Relaxed crystal structures

Tl2PtBrCl3 (Amm2), relaxed in r2SCAN+rVV10:
{"group": "Amm2", "cell": {"a": 4.214, "b": 10.263, "c": 9.817}, "sites": [["Tl", "4d", 0, 0.2423, 0], ["Pt", "2b", 0.5, 0, 0.251], ["Br", "2b", 0.5, 0, 0.4992], ["Cl", "2b", 0.5, 0, 0.0144], ["Cl", "4e", 0.5, 0.2249, 0.2503]]}

CsAuBrCl2 (I4/mmm), relaxed in r2SCAN:
{"group": "I4/mmm", "cell": {"a": 7.543, "c": 11.366}, "sites": [["Cs", "4d", 0, 0.5, 0.25], ["Au", "2a", 0, 0, 0], ["Au", "2b", 0, 0, 0.5], ["Cl", "8h", 0.2194, 0.2194, 0], ["Br", "4e", 0, 0, 0.2862]]}

ZrBrCl (P21/m), relaxed in r2SCAN+rVV10:
{"group": "P2_1/m", "cell": {"a": 6.268, "b": 3.403, "c": 7.004, "beta": 97.13}, "sites": [["Zr", "2e", 0.2018, 0.25, 0.0056], ["Br", "2e", 0.1227, 0.75, 0.2951], ["Cl", "2e", 0.6028, 0.25, 0.2065]]}

ZrICl (P21/m), relaxed in r2SCAN+rVV10:
{"group": "P2_1/m", "cell": {"a": 6.6, "b": 3.563, "c": 6.916, "beta": 91.39}, "sites": [["Zr", "2e", 0.1859, 0.25, 0.0077], ["Cl", "2e", 0.087, 0.75, 0.2726], ["I", "2e", 0.5844, 0.25, 0.2486]]}

Zr2IBrCl2 (P-1), relaxed in r2SCAN+rVV10:
{"group": "P-1", "cell": {"a": 6.476, "b": 6.935, "c": 6.87, "alpha": 92.12, "beta": 91.66, "gamma": 90.03}, "sites": [["Zr", "2i", 0.1911, 0.1253, 0.0089], ["Zr", "2i", 0.1906, 0.6248, 0.0047], ["Cl", "2i", 0.0897, 0.3876, 0.2771], ["Cl", "2i", 0.0867, 0.8814, 0.2743], ["I", "2i", 0.5845, 0.1348, 0.2641], ["Br", "2i", 0.583, 0.6339, 0.2211]]}

CsAuBrCl2 (I4/mcm), relaxed in r2SCAN+rVV10:
{"group": "I4/mcm", "cell": {"a": 7.627, "c": 10.471}, "sites": [["Cs", "4a", 0, 0, 0.25], ["Au", "4d", 0, 0.5, 0], ["Br", "4b", 0, 0.5, 0.25], ["Cl", "8h", 0.2155, 0.7155, 0]]}

CsAuBrCl2 (Imm2), relaxed in r2SCAN+rVV10:
{"group": "Imm2", "cell": {"a": 7.492, "b": 10.858, "c": 7.471}, "sites": [["Cs", "4d", 0, 0.2491, 0.5], ["Au", "2a", 0, 0, -0.0093], ["Au", "2b", 0, 0.5, 0.0051], ["Br", "4c", 0.232, 0, 0.2266], ["Cl", "4c", 0.2247, 0, 0.7682], ["Cl", "4d", 0, 0.2866, 0.005]]}

La4IBrCl4 (Cm), relaxed in r2SCAN+rVV10:
{"group": "Cm", "cell": {"a": 15.905, "b": 4.226, "c": 10.649, "beta": 115.72}, "sites": [["La", "2a", 0.093, 0, 0.9445], ["La", "2a", 0.9042, 0, 0.0503], ["La", "2a", 0.6429, 0, 0.3011], ["La", "2a", 0.3599, 0, 0.7005], ["Cl", "2a", 0.7247, 0, 0.1092], ["Cl", "2a", 0.2708, 0, 0.8835], ["I", "2a", 0.4425, 0, 0.3006], ["Br", "2a", 0.554, 0, 0.719], ["Cl", "2a", 0.1629, 0, 0.5103], ["Cl", "2a", 0.8402, 0, 0.4943]]}

Zr2IBrCl2 (P-1), relaxed in r2SCAN+rVV10:
{"group": "P-1", "cell": {"a": 6.328, "b": 6.961, "c": 7.546, "alpha": 76.72, "beta": 106.96, "gamma": 90.01}, "sites": [["Zr", "2i", 0.2021, 0.1223, 0.007], ["Zr", "2i", 0.2039, 0.6245, 0.0058], ["I", "2i", 0.1915, 0.295, 0.3232], ["Br", "2i", 0.1828, 0.8024, 0.2896], ["Cl", "2i", 0.6446, 0.0736, 0.1996], ["Cl", "2i", 0.6454, 0.5775, 0.198]]}

Zr2IBrCl2 (Pm), relaxed in r2SCAN+rVV10:
{"group": "Pm", "cell": {"a": 6.057, "b": 3.552, "c": 7.404, "beta": 110.12}, "sites": [["Zr", "1a", 0, 0, 0], ["Zr", "1b", 0.5086, 0.5, -0.0013], ["I", "1a", 0.4634, 0, 0.2947], ["Br", "1a", 0.2244, 0, 0.7339], ["Cl", "1b", 0.9383, 0.5, 0.2361], ["Cl", "1b", 0.7411, 0.5, 0.7603]]}
